Relaxed structures from a DFT study of these cases:
- an N dangling bond (backed by two Si) with added H near the interface of SiO2 on Si3N4
- an N dangling bond (backed by two Si) near the interface of SiO2 on Si3N4

They can include metastable forms and reference structures, such as a clean host or a free molecule. Learned potentials proposed many of the starting structures, and made any amorphous part.

A periodic cell (H10N81O75Si97, charge -1), relaxed in HSE06:
263
Lattice="11.3 0 0 0 11.3 0 0.0291 0.0511 25.4063" pbc="T T T"
O 6.304 10.148 0.143
Si 6.867 8.627 0.25
Si 3.219 9.727 0.318
O 10.495 10.588 0.328
O 9.016 5.902 0.358
N 1.794 6.474 0.357
N 10.717 7.868 0.437
Si 9.633 2.255 0.702
O 5.002 5.919 0.788
N 4.197 8.369 0.817
O 11.085 2.95 0.941
N 1.678 9.268 0.882
Si 1.154 2.026 1.066
Si 6.134 4.797 1.087
N 3.78 11.144 1.092
N 8.302 3.102 1.297
Si 3.481 3.834 1.335
Si 5.511 10.912 1.291
Si 10.011 6.615 1.42
N 6.269 1.041 1.622
O 2.562 2.539 1.672
N 5.093 3.515 1.724
N 9.262 0.874 1.826
N 6.631 7.965 1.829
Si 10.621 11.132 1.89
N 11.205 5.507 2.006
Si 1.525 6.135 1.982
Si 7.775 1.605 2.081
N 0.679 0.883 2.214
N 2.711 4.959 2.341
N 7.119 5.286 2.425
Si 5.038 8.417 2.386
Si 1.307 9.194 2.583
Si 5.519 2.159 2.73
Si 8.039 3.899 2.814
N 5.209 10.059 2.802
N 9.152 7.111 2.897
N 10.984 9.773 2.851
Si 3.759 11.023 2.894
Si 7.396 6.926 2.965
H 10.274 9.058 2.957
N 1.472 7.544 3.08
N 7.076 2.551 3.412
Si 10.982 4.617 3.465
H 3.629 6.887 3.469
N 2.385 10.185 3.513
N 4.309 1.268 3.634
N 0.877 3.419 3.737
N 9.496 3.84 3.741
N 4.41 7.485 3.685
Si 0.712 1.689 3.836
Si 2.381 4.237 3.861
H 9.741 1.891 4.123
N 10.466 1.267 4.441
Si 9.652 6.712 4.54
N 11.161 5.993 4.639
N 6.827 7.381 4.576
N 2.422 5.668 4.727
Si 1.347 6.915 4.736
N 1.965 1.135 4.899
N 3.424 3.52 4.999
Si 3.529 1.86 5.121
N 8.432 5.547 5.095
Si 1.897 10.711 5.109
H 7.431 2.448 5.203
Si 5.243 7.182 5.164
Si 9.027 4.018 5.464
N 0.326 10.409 5.672
Si 10.28 0.301 5.782
N 9.262 7.766 5.847
Si 7.776 6.832 5.926
N 8.087 2.687 5.953
Si 3.332 5.001 5.963
N 4.902 5.638 5.969
N 1.849 7.7 6.207
N 3.075 10.138 6.237
N 8.921 10.67 6.272
H 10.834 5.019 6.387
H 5.549 10.652 6.434
N 5.059 8.258 6.549
N 4.182 1.527 6.686
N 10.161 4.317 6.664
Si 3.356 8.515 6.811
Si 9.284 9.071 6.897
Si 4.279 11.128 6.975
N 10.732 0.846 7.315
N 2.263 5.172 7.349
N 7.009 6.54 7.397
Si 0.351 10.631 7.382
Si 7.461 2.483 7.541
Si 5.747 5.276 7.496
N 6.068 3.52 7.604
Si 1.841 6.799 7.746
N 7.686 9.148 7.731
Si 7.97 10.88 7.744
N 6.796 0.856 7.914
Si 6.32 8.101 7.854
N 10.756 9.276 7.95
N 1.629 0.201 8.139
Si 4.691 2.572 8.098
Si 10.253 3.786 8.25
N 0.586 3.158 8.267
N 3.143 7.726 8.34
Si 0.538 1.495 8.405
N 8.929 2.703 8.495
Si 1.97 4.067 8.615
N 4.209 10.841 8.702
N 4.824 5.506 8.804
N 3.239 3.04 8.861
N 0.581 6.946 8.943
Si 5.658 0.371 9.231
N 8.879 11.15 9.179
Si 0.242 8.597 9.298
Si 4.329 6.935 9.398
Si 2.592 10.966 9.431
N 5.62 8.13 9.458
Si 9.408 1.449 9.566
N 10.233 4.836 9.601
N 5.096 1.857 9.709
N 1.676 9.558 9.872
N 11.088 1.261 9.962
H 9.343 4.933 10.065
N 1.722 4.826 10.152
Si 0.261 5.728 10.197
N 6.463 10.643 10.293
Si 3.564 2.296 10.404
N 2.407 0.985 10.672
Si 8.049 11.172 10.663
Si 5.865 9.123 10.821
N 10.899 8.675 10.891
N 8.441 1.567 10.964
N 3.856 6.515 11.028
H 8.804 7.021 11.046
Si 2.968 5.035 11.314
Si 0.657 0.854 11.357
Si 1.164 9.211 11.463
N 3.662 3.467 11.705
N 11.182 6.246 11.837
Si 9.982 7.523 11.764
O 7.044 8.742 11.917
N 4.475 9.178 11.908
N 8.704 10.755 12.223
Si 3.761 7.644 12.296
N 0.936 10.675 12.275
N 2.035 8.03 12.412
Si 9.082 1.167 12.472
N 10.785 1.59 12.585
O 2.255 5.419 12.755
O 5.597 4.737 12.942
Si 1.173 6.609 12.92
Si 7.434 9.939 12.983
N 6.089 11.066 13.029
Si 4.518 3.533 13.235
N 9.618 8.154 13.317
Si 4.615 10.241 13.299
H 10.175 8.98 13.503
O 3.262 11.111 13.519
O 5.404 2.244 13.597
O 8.041 1.643 13.654
N 4.659 7.064 13.748
Si 1.699 10.743 13.787
Si 6.511 1.151 13.941
Si 6.002 5.967 13.903
O 7.455 6.751 13.894
Si 0.111 1.88 14.121
O 1.161 3.096 14.207
O 0.857 6.872 14.508
Si 8.412 7.944 14.506
O 0.94 0.579 14.615
O 3.589 3.728 14.606
N 7.575 9.446 14.636
O 1.494 9.436 14.688
N 4.856 9.556 14.892
O 10.246 2.137 15.192
Si 4.525 7.928 15.232
O 6.193 5.174 15.321
Si 2.238 3.296 15.41
Si 1.536 8.021 15.443
O 6.408 0.539 15.459
Si 6.295 10.201 15.61
O 3.057 7.649 15.826
O 9.107 7.767 15.957
O 2.418 1.886 16.25
O 5.629 7.41 16.334
O 1.532 4.373 16.456
Si 6.329 5.982 16.705
Si 10.245 1.983 16.788
O 10.5 5.801 16.832
O 0.832 8.233 16.879
O 8.759 1.544 17.171
Si 9.295 6.798 17.228
O 6.173 9.978 17.229
O 0.09 0.967 17.278
O 7.821 6.107 17.335
Si 1.696 0.899 17.368
Si 0.21 4.669 17.387
O 10.578 3.369 17.508
O 1.97 10.577 17.486
O 5.48 5.133 17.746
Si 1.225 9.248 18.09
O 4.696 2.797 18.388
Si 7.984 1.79 18.553
O 7.288 3.253 18.597
Si 5.85 10.773 18.605
O 6.847 0.705 18.719
O 2.276 1.567 18.73
Si 5.815 3.917 18.736
O 9.658 7.514 18.653
O 11.101 9.691 18.732
O 4.396 0.166 18.755
O 0.586 5.081 18.89
Si 3.839 1.642 19.131
O 2.101 8.403 19.192
Si 9.983 8.843 19.542
O 9.058 1.499 19.716
O 8.569 9.578 19.777
O 6.045 9.838 19.922
O 5.751 4.632 20.176
O 3.839 6.567 20.213
Si 0.738 4.965 20.489
Si 2.505 7.471 20.475
O 3.923 2.104 20.676
O 1.844 3.809 20.719
O 1.313 6.436 20.907
Si 7.374 9.84 20.853
Si 4.843 5.615 21.081
O 10.606 8.743 21.05
Si 8.974 0.985 21.246
O 10.656 4.54 21.279
Si 3.134 3.241 21.508
O 7.67 11.321 21.495
O 10.241 0.054 21.612
O 2.868 8.449 21.725
O 8.97 2.4 22.037
O 3.998 4.538 21.953
O 5.792 6.535 21.981
O 7.264 8.707 22.005
Si 10.838 9.949 22.141
O 1.115 10.253 22.371
Si 10.045 3.551 22.456
O 2.659 2.465 22.816
Si 6.808 7.403 22.881
O 11.29 2.691 22.994
Si 2.183 9.198 22.974
O 8.086 6.486 23.279
O 10.131 9.457 23.501
Si 1.409 2.947 23.687
O 9.325 4.334 23.677
O 1.455 4.624 23.752
O 1.271 8.142 23.802
O 3.673 6.546 24.017
O 3.215 9.823 24.067
Si 8.332 5.364 24.439
N 6.109 7.789 24.394
Si 2.538 5.507 24.597
H 9.538 1.832 24.733
O 1.498 1.89 24.909
O 6.925 4.764 25.019
Si 4.706 7.166 25.143
Si 9.958 9.267 25.095
O 3.35 4.237 25.191
O 8.437 8.885 25.345
Si 1.074 7.991 25.397

A periodic cell (H10N81O75Si97, charge -3), relaxed in HSE06:
263
Lattice="11.3 0 0 0 11.3 0 0.0291 0.0511 25.4063" pbc="T T T"
O 6.331 10.155 0.127
Si 6.887 8.632 0.245
Si 3.242 9.74 0.306
O 10.505 10.597 0.329
O 9.03 5.928 0.355
N 1.82 6.488 0.35
N 10.742 7.875 0.429
Si 9.661 2.268 0.707
O 5.021 5.931 0.787
N 4.221 8.382 0.808
O 11.114 2.964 0.926
N 1.701 9.283 0.868
Si 1.177 2.033 1.066
Si 6.154 4.812 1.096
N 3.811 11.157 1.068
N 8.333 3.121 1.293
Si 3.504 3.842 1.324
Si 5.54 10.928 1.275
Si 10.036 6.626 1.423
N 6.301 1.058 1.598
O 2.593 2.542 1.649
N 5.117 3.526 1.711
N 9.288 0.89 1.828
N 6.658 7.973 1.821
Si 10.644 11.144 1.897
N 11.232 5.516 1.992
Si 1.551 6.149 1.979
Si 7.801 1.623 2.077
N 0.698 0.895 2.209
N 2.731 4.965 2.321
N 7.145 5.3 2.423
Si 5.067 8.431 2.384
Si 1.339 9.207 2.579
Si 5.545 2.169 2.716
Si 8.07 3.915 2.82
N 11.013 9.779 2.842
N 5.239 10.076 2.78
N 9.184 7.122 2.892
Si 3.786 11.041 2.879
Si 7.429 6.94 2.969
H 10.303 9.071 2.98
N 1.504 7.557 3.068
N 7.099 2.566 3.398
Si 11.016 4.627 3.461
H 3.662 6.909 3.487
N 2.415 10.205 3.487
N 4.338 1.281 3.601
N 0.911 3.428 3.717
N 9.53 3.852 3.729
N 4.451 7.506 3.684
Si 0.742 1.698 3.848
Si 2.414 4.248 3.852
H 9.775 1.891 4.179
N 10.51 1.265 4.465
Si 9.693 6.718 4.542
N 11.203 6.001 4.62
N 6.871 7.399 4.568
N 2.466 5.682 4.704
Si 1.39 6.926 4.738
N 2.014 1.148 4.872
N 3.47 3.535 4.967
Si 3.572 1.876 5.107
N 8.47 5.555 5.087
Si 1.944 10.724 5.111
H 7.491 2.436 5.212
Si 5.286 7.205 5.173
Si 9.075 4.026 5.471
N 0.389 10.425 5.683
Si 10.349 0.313 5.836
N 9.312 7.772 5.837
N 8.166 2.672 5.94
N 4.944 5.655 5.944
Si 7.823 6.85 5.926
Si 3.376 5.013 5.953
H 5.627 10.711 6.148
N 1.894 7.706 6.197
N 3.139 10.14 6.188
N 8.995 10.66 6.284
H 10.881 5.023 6.42
N 5.112 8.282 6.544
N 4.26 1.533 6.628
N 10.209 4.309 6.663
Si 3.405 8.533 6.816
Si 9.361 9.068 6.914
Si 4.412 11.119 6.855
N 2.305 5.157 7.325
N 10.799 0.831 7.368
N 7.051 6.553 7.383
Si 0.427 10.635 7.412
Si 7.529 2.462 7.536
N 6.143 3.531 7.523
Si 5.807 5.272 7.472
Si 1.883 6.784 7.738
N 7.752 9.14 7.736
N 6.871 0.824 7.838
Si 8.061 10.877 7.769
Si 6.369 8.114 7.868
N 10.829 9.26 7.935
Si 4.762 2.59 8.055
N 1.688 0.186 8.186
N 0.65 3.121 8.232
Si 10.316 3.736 8.248
N 3.194 7.705 8.315
Si 0.578 1.462 8.537
N 8.977 2.676 8.503
N 4.353 10.756 8.535
Si 2.024 4.03 8.6
N 3.32 3.037 8.839
N 4.883 5.501 8.775
N 0.615 6.933 8.908
Si 5.71 0.353 9.152
N 8.921 11.147 9.227
Si 0.321 8.592 9.299
Si 4.369 6.914 9.39
Si 2.743 10.916 9.415
N 5.652 8.112 9.458
N 5.258 1.889 9.595
N 10.265 4.83 9.562
Si 9.444 1.461 9.662
N 1.75 9.515 9.869
N 11.108 1.348 10.074
N 1.751 4.829 10.107
H 9.407 4.825 10.091
Si 0.287 5.721 10.163
N 6.453 10.632 10.273
Si 3.711 2.208 10.363
N 2.884 0.781 10.598
Si 8.021 11.176 10.675
Si 5.831 9.132 10.817
N 10.909 8.69 10.851
N 8.334 1.573 10.96
N 3.864 6.499 11.004
H 8.809 7.041 10.985
Si 2.978 5.003 11.282
Si 1.14 9.319 11.466
Si 0.651 1.278 11.682
N 3.705 3.458 11.651
Si 9.987 7.544 11.71
N 11.177 6.252 11.79
O 6.977 8.733 11.938
N 4.429 9.163 11.89
Si 3.716 7.633 12.265
N 0.819 10.734 12.29
N 8.569 10.79 12.274
N 2.014 8.054 12.409
Si 8.844 1.22 12.543
N 10.424 1.675 12.733
O 2.248 5.43 12.709
Si 1.16 6.622 12.879
O 5.576 4.669 12.994
Si 7.317 9.949 12.994
N 5.961 11.05 13.054
Si 4.412 3.523 13.239
N 9.58 8.168 13.267
Si 4.488 10.225 13.289
H 10.093 9.032 13.42
O 3.167 11.091 13.583
O 7.776 1.711 13.689
O 5.159 2.183 13.7
N 4.628 7.029 13.732
Si 1.569 10.819 13.778
Si 5.97 5.939 13.899
O 7.427 6.722 13.874
Si 6.307 1.129 13.99
Si 0.025 1.96 14.092
O 0.99 3.246 14.331
O 0.793 6.877 14.467
Si 8.375 7.939 14.453
O 3.479 3.805 14.605
N 7.495 9.416 14.638
O 0.839 0.647 14.666
O 1.37 9.489 14.703
N 4.772 9.518 14.889
Si 4.446 7.894 15.203
O 10.206 2.21 15.27
O 6.176 5.183 15.342
Si 2.148 3.36 15.432
Si 1.455 8.052 15.386
O 6.271 0.492 15.505
Si 6.204 10.15 15.606
O 2.968 7.638 15.775
O 9.076 7.746 15.911
O 2.369 1.939 16.267
O 5.521 7.398 16.355
O 1.519 4.422 16.562
Si 6.271 6.001 16.712
Si 10.232 2.005 16.829
O 10.42 5.775 16.859
O 0.789 8.226 16.865
O 8.746 1.539 17.216
Si 9.241 6.814 17.206
O 6.125 9.933 17.245
Si 1.659 0.91 17.341
O 0.055 0.966 17.34
Si 0.164 4.682 17.434
O 7.752 6.166 17.367
O 1.953 10.583 17.467
O 10.576 3.36 17.63
O 5.446 5.128 17.761
Si 1.206 9.251 18.05
O 4.681 2.78 18.383
Si 7.956 1.78 18.573
O 7.259 3.242 18.624
O 9.616 7.551 18.629
Si 5.827 10.752 18.604
O 6.829 0.681 18.737
O 2.257 1.544 18.727
Si 5.788 3.908 18.733
O 11.097 9.704 18.731
O 4.379 0.149 18.783
O 0.519 5.167 18.931
Si 3.813 1.63 19.119
O 2.078 8.404 19.177
Si 9.97 8.863 19.521
O 9.016 1.509 19.757
O 8.567 9.616 19.784
O 6.034 9.83 19.939
O 5.724 4.621 20.182
O 3.834 6.584 20.207
Si 0.716 4.999 20.509
Si 2.496 7.49 20.461
O 3.897 2.117 20.663
O 1.815 3.827 20.714
O 1.322 6.454 20.949
Si 7.367 9.846 20.857
O 10.591 8.752 21.039
Si 4.829 5.622 21.072
Si 8.956 0.986 21.276
O 10.644 4.561 21.318
Si 3.111 3.255 21.489
O 7.656 11.317 21.533
O 10.23 0.061 21.631
O 2.878 8.474 21.706
O 3.968 4.556 21.946
O 5.791 6.531 21.976
O 7.275 8.698 21.999
O 8.966 2.399 22.077
Si 10.837 9.95 22.132
O 1.115 10.258 22.359
Si 10.045 3.553 22.479
O 2.655 2.477 22.803
Si 6.814 7.397 22.873
O 11.296 2.695 23.004
Si 2.193 9.21 22.961
O 8.092 6.475 23.267
O 10.15 9.455 23.501
Si 1.416 2.953 23.692
O 9.337 4.335 23.705
O 1.463 4.63 23.763
O 1.291 8.15 23.793
O 3.694 6.554 24.011
O 3.229 9.835 24.051
Si 8.344 5.375 24.449
N 6.126 7.792 24.387
Si 2.558 5.515 24.594
H 9.562 1.836 24.74
O 1.516 1.888 24.905
O 6.937 4.776 25.022
Si 4.723 7.176 25.142
Si 9.979 9.273 25.097
O 3.378 4.245 25.177
O 8.457 8.885 25.331
Si 1.098 8.003 25.391

A periodic cell (H10N81O75Si97, charge +1), relaxed in HSE06:
263
Lattice="11.3 0 0 0 11.3 0 0.0291 0.0511 25.4063" pbc="T T T"
O 6.299 10.16 0.137
Si 6.865 8.641 0.231
N 1.786 6.486 0.344
Si 3.21 9.746 0.295
O 10.492 10.604 0.33
O 9.004 5.907 0.366
N 10.716 7.887 0.44
Si 9.629 2.273 0.699
O 4.994 5.939 0.792
N 4.189 8.384 0.801
N 1.674 9.282 0.875
O 11.075 2.971 0.965
Si 1.146 2.049 1.069
Si 6.124 4.814 1.077
N 3.772 11.161 1.084
N 8.292 3.111 1.299
Si 3.478 3.852 1.324
Si 5.504 10.928 1.276
Si 10.005 6.632 1.403
N 6.263 1.052 1.626
O 2.547 2.572 1.695
N 5.085 3.531 1.729
N 9.262 0.893 1.841
N 6.623 7.983 1.826
Si 10.616 11.147 1.883
N 11.199 5.53 2.013
Si 1.518 6.152 1.961
Si 7.771 1.612 2.08
N 0.671 0.905 2.225
N 2.716 4.99 2.336
N 7.102 5.298 2.434
Si 5.026 8.438 2.351
Si 1.297 9.214 2.565
Si 5.515 2.173 2.721
Si 8.025 3.908 2.803
N 5.196 10.071 2.797
Si 7.39 6.938 2.937
N 9.142 7.119 2.901
H 10.27 9.072 2.929
N 10.979 9.793 2.858
Si 3.75 11.037 2.873
N 1.468 7.564 3.078
N 7.069 2.561 3.42
H 3.603 6.912 3.44
Si 10.97 4.633 3.457
N 2.377 10.203 3.509
N 4.3 1.281 3.632
N 0.869 3.446 3.749
N 9.479 3.867 3.745
N 4.388 7.503 3.666
Si 0.697 1.715 3.828
Si 2.373 4.256 3.833
H 9.707 1.849 4.076
N 10.459 1.303 4.463
Si 9.639 6.726 4.532
N 6.809 7.382 4.583
N 2.403 5.683 4.727
N 11.147 6.012 4.653
Si 1.325 6.928 4.706
N 1.949 1.163 4.909
N 3.427 3.541 4.989
Si 3.52 1.873 5.097
N 8.424 5.564 5.129
Si 5.224 7.213 5.118
Si 1.878 10.741 5.082
H 7.385 2.478 5.213
Si 9.018 4.026 5.458
N 0.322 10.412 5.672
Si 10.277 0.312 5.779
N 9.245 7.788 5.845
Si 7.773 6.858 5.927
N 8.022 2.741 5.976
Si 3.265 4.982 5.957
N 4.847 5.678 6.005
N 1.86 7.691 6.222
N 3.063 10.161 6.227
N 8.911 10.687 6.273
H 10.854 4.978 6.359
H 5.545 10.645 6.419
N 5.017 8.239 6.551
N 4.186 1.548 6.68
N 10.171 4.29 6.652
Si 3.321 8.553 6.765
Si 9.28 9.091 6.888
Si 4.281 11.145 6.965
N 10.726 0.844 7.321
N 2.22 5.15 7.346
Si 5.782 5.279 7.422
N 6.984 6.556 7.404
Si 0.344 10.634 7.376
Si 7.472 2.497 7.574
N 6.055 3.582 7.702
Si 1.8 6.763 7.727
N 7.667 9.167 7.723
Si 7.971 10.904 7.744
N 6.787 0.879 7.913
Si 6.324 8.127 7.873
N 10.748 9.277 7.945
N 1.626 0.193 8.14
Si 4.667 2.553 8.104
Si 10.254 3.791 8.245
N 0.582 3.145 8.284
N 3.18 7.673 8.327
Si 0.529 1.482 8.417
N 8.93 2.71 8.514
Si 1.949 4.056 8.638
N 4.644 5.641 8.595
N 4.218 10.831 8.684
N 3.263 3.093 8.892
N 0.59 6.945 8.933
Si 5.663 0.362 9.233
N 8.867 11.156 9.182
Si 0.235 8.597 9.288
Si 2.601 10.965 9.422
Si 4.315 7.01 9.485
N 5.632 8.121 9.482
Si 9.411 1.446 9.587
N 10.224 4.865 9.583
N 5.087 1.846 9.699
N 1.738 9.497 9.825
N 11.09 1.24 9.97
H 9.383 4.825 10.139
N 1.719 4.84 10.161
Si 0.251 5.733 10.211
N 6.468 10.637 10.287
Si 3.566 2.285 10.423
N 2.412 0.979 10.652
Si 8.052 11.172 10.681
N 10.937 8.673 10.885
Si 5.89 9.132 10.861
N 8.447 1.565 10.98
N 3.906 6.452 11.039
H 8.822 7.052 11.026
Si 0.654 0.838 11.373
Si 2.942 4.986 11.352
Si 1.216 9.18 11.447
N 3.667 3.446 11.721
N 11.18 6.251 11.838
Si 9.988 7.541 11.773
O 7.081 8.734 11.913
N 4.495 9.145 11.915
N 0.991 10.648 12.247
N 8.724 10.744 12.223
Si 3.805 7.607 12.336
N 2.074 7.975 12.366
Si 9.097 1.156 12.491
N 10.805 1.566 12.59
O 2.247 5.395 12.771
O 5.604 4.718 12.944
Si 1.173 6.596 12.931
Si 7.468 9.921 13.007
N 6.115 11.041 13.022
Si 4.536 3.511 13.267
N 9.622 8.16 13.321
Si 4.642 10.224 13.318
H 10.206 8.957 13.546
O 3.298 11.113 13.494
O 5.42 2.215 13.583
O 8.054 1.624 13.665
N 4.679 7.031 13.76
Si 1.742 10.728 13.779
Si 6.032 5.935 13.922
O 7.472 6.736 13.88
Si 6.526 1.127 13.951
Si 0.133 1.857 14.136
O 1.188 3.067 14.204
O 0.863 6.88 14.501
Si 8.424 7.921 14.525
O 0.954 0.541 14.598
O 3.604 3.71 14.617
O 1.571 9.398 14.642
N 7.586 9.424 14.651
N 4.87 9.528 14.893
O 10.259 2.109 15.189
O 6.228 5.143 15.328
Si 4.542 7.902 15.252
Si 2.249 3.275 15.429
O 6.41 0.512 15.459
Si 1.56 8.012 15.456
Si 6.303 10.177 15.636
O 3.074 7.607 15.832
O 9.126 7.74 15.96
O 2.422 1.86 16.25
O 5.665 7.385 16.322
O 1.545 4.36 16.454
Si 6.355 5.953 16.72
Si 10.248 1.967 16.793
O 10.526 5.793 16.835
O 0.837 8.248 16.866
O 8.758 1.539 17.163
Si 9.317 6.778 17.244
O 6.159 9.955 17.242
O 0.095 0.949 17.271
O 7.844 6.083 17.341
Si 1.699 0.887 17.386
Si 0.224 4.654 17.397
O 10.589 3.356 17.498
O 1.98 10.567 17.488
O 5.481 5.121 17.746
Si 1.228 9.246 18.099
O 4.687 2.791 18.392
Si 7.98 1.783 18.547
O 7.281 3.243 18.588
Si 5.842 10.765 18.619
O 6.848 0.691 18.703
O 2.272 1.565 18.741
Si 5.81 3.904 18.743
O 9.671 7.505 18.659
O 11.102 9.687 18.731
O 4.39 0.16 18.762
O 0.598 5.062 18.897
Si 3.836 1.636 19.144
O 2.103 8.388 19.185
Si 9.984 8.841 19.546
O 9.054 1.501 19.71
O 8.567 9.57 19.773
O 6.041 9.831 19.931
O 5.75 4.623 20.18
O 3.842 6.56 20.216
Si 0.742 4.959 20.499
Si 2.508 7.462 20.473
O 3.926 2.097 20.687
O 1.844 3.802 20.739
O 1.315 6.432 20.912
Si 7.376 9.84 20.853
Si 4.845 5.607 21.083
O 10.607 8.748 21.054
Si 8.968 0.991 21.241
O 10.656 4.541 21.288
Si 3.14 3.236 21.518
O 7.669 11.322 21.491
O 10.238 0.066 21.609
O 2.869 8.452 21.716
O 8.961 2.405 22.036
O 4.001 4.536 21.965
O 5.795 6.529 21.985
O 7.272 8.71 22.01
Si 10.837 9.963 22.132
O 1.113 10.269 22.364
Si 10.038 3.551 22.454
O 2.663 2.464 22.831
Si 6.812 7.405 22.869
O 11.279 2.687 23.005
Si 2.182 9.212 22.953
O 8.091 6.494 23.284
O 10.131 9.473 23.5
Si 1.401 2.947 23.679
O 9.323 4.329 23.69
O 1.445 4.626 23.752
O 1.269 8.158 23.792
O 3.668 6.556 24.009
O 3.21 9.837 24.055
Si 8.331 5.367 24.432
N 6.111 7.795 24.389
Si 2.532 5.515 24.576
H 9.543 1.835 24.736
O 1.492 1.907 24.922
O 6.921 4.775 25.024
Si 4.703 7.177 25.126
Si 9.955 9.286 25.086
O 3.348 4.253 25.187
Si 1.069 8.005 25.379
O 8.44 8.901 25.364
